Relaxed structures from a DFT study of ZrCp(NMe2)3 adsorbed on α-cristobalite SiO2(101) with 4.9 single silanols per nm²

They can include metastable forms and reference structures, such as a clean host or a free molecule. Learned potentials proposed many of the starting structures, and made any amorphous part.

A slab (C11H39N3O64Si32Zr), relaxed in r2SCAN+rVV10 with the first 40 atoms held:
150
Lattice="12.8567 0 0 -2.0524 12.6918 0 0 0 32" pbc="T T F"
H 7.08 2.814 5
H 3.353 5.987 5
H -0.375 9.16 5
H 8.755 12.333 5
H 1.73 0.184 5.474
H 10.859 3.357 5.474
H 7.132 6.53 5.474
H 3.405 9.703 5.474
O 5.86 1.102 6.332
O 2.133 4.275 6.332
O 11.262 7.448 6.332
O 7.535 10.621 6.332
Si 6.589 2.542 6.355
Si 2.862 5.715 6.355
Si -0.866 8.888 6.355
Si 8.264 12.061 6.355
Si 2.254 0.294 6.843
O 9.267 0.518 6.773
Si 11.383 3.467 6.843
O 5.539 3.691 6.773
Si 7.656 6.64 6.843
O 1.812 6.864 6.773
Si 3.929 9.813 6.843
O 10.941 10.037 6.773
O 0 2.816 6.898
O 9.129 5.989 6.898
O 5.402 9.162 6.898
O 1.675 12.335 6.898
Si 5.232 0.017 7.345
O 2.383 1.84 7.29
Si 1.505 3.19 7.345
O 11.512 5.013 7.29
Si 10.634 6.363 7.345
O 7.785 8.186 7.29
Si 6.907 9.536 7.345
O 4.058 11.358 7.29
O 7.806 2.577 7.414
O 4.078 5.75 7.414
O 0.351 8.923 7.414
O 9.48 12.096 7.414
Si 9.106 1.72 7.845
Si 10.772 11.239 7.844
O 10.408 2.676 7.863
Si 5.375 4.889 7.854
O 6.679 5.843 7.864
Si 1.656 8.065 7.858
O 2.95 9.028 7.862
O -0.774 12.185 7.866
O 5.304 0.653 8.827
O 1.534 3.845 8.818
O 10.664 6.993 8.828
O 6.895 10.154 8.835
O 8.929 1.135 9.338
O 5.164 4.293 9.341
O 10.491 10.683 9.333
O 1.524 7.497 9.37
O 0.068 2.206 10.23
O 1.718 11.745 10.202
Si 4.628 0.428 10.269
Si 0.866 3.617 10.261
O 9.146 5.426 10.296
Si 9.982 6.809 10.274
Si 6.267 9.979 10.311
O 5.453 8.585 10.398
O 3.617 1.656 10.559
O -0.133 4.835 10.606
O 9.011 8.064 10.557
O 5.295 11.225 10.632
Si 11.031 10.893 10.838
Si 9.396 1.415 10.858
Si 5.647 4.527 10.871
Si 1.956 7.747 10.916
O -0.361 10.235 10.933
O 10.861 0.789 11.144
O 7.113 3.891 11.097
O 9.537 2.988 11.177
O 5.762 6.094 11.196
O -1.666 12.458 11.215
O 3.417 7.182 11.288
O 2.004 9.331 11.256
Si 1.142 10.689 11.274
O 5.731 0.392 11.448
Si 12.417 1.148 11.35
O 2.025 3.606 11.39
Si 8.642 4.322 11.373
O 11.144 6.797 11.401
O 7.473 10.017 11.39
Si 4.999 7.486 11.509
Si 3.354 2.743 11.728
O 8.324 0.71 11.838
Si -0.378 5.956 11.753
O 0.874 6.978 11.843
Si 8.779 9.135 11.752
Si 5.059 12.298 11.832
O 4.603 3.76 11.853
O 10.046 10.139 11.871
O 1.217 11.475 12.713
O -0.195 1.804 12.83
O 8.767 4.885 12.889
O 5.479 7.919 12.981
H 3.207 0.994 13.085
H 0.728 1.817 13.122
O 3.014 1.942 13.113
O -0.673 5.233 13.181
H 9.621 5.232 13.171
O 8.589 8.388 13.174
H -0.396 4.316 13.273
H 7.732 7.948 13.277
H 3.15 9.925 13.265
O 4.991 11.615 13.264
H 7.788 11.57 13.341
H 1.334 10.929 13.497
H 5.073 8.535 13.683
H 10.931 0.213 13.768
H 2.858 8.254 13.772
H 8.654 0.8 14.029
C 3.049 9.276 14.131
C 8.138 12.202 14.156
H 7.052 9.623 14.64
H 4.569 0.193 14.687
H 2.143 9.557 14.705
N 9.054 0.224 14.767
N 4.257 9.346 14.925
H 8.614 11.585 14.915
Zr 5.157 11.312 15.296
H 10.409 1.706 15.464
C 5.14 0.014 15.585
H 6.551 1.725 15.582
H 4.052 7.361 15.628
C 7.301 9.503 15.702
C 9.563 1.111 15.823
H 8.387 9.644 15.778
C 4.149 8.385 16.016
H 7.085 8.453 15.954
C 6.205 0.815 16.05
H 8.781 1.787 16.164
H 2.224 10.814 16.392
N 6.552 10.432 16.525
C 2.947 11.612 16.471
H 3.26 8.575 16.64
H 9.895 0.502 16.665
H 5.022 8.429 16.664
C 6.722 0.216 17.225
C 3.921 11.739 17.484
H 7.547 0.581 17.816
C 6.957 10.359 17.904
H 8.035 10.552 18.018
H 6.771 9.361 18.331
H 4.077 11.046 18.296
H 6.42 11.089 18.51
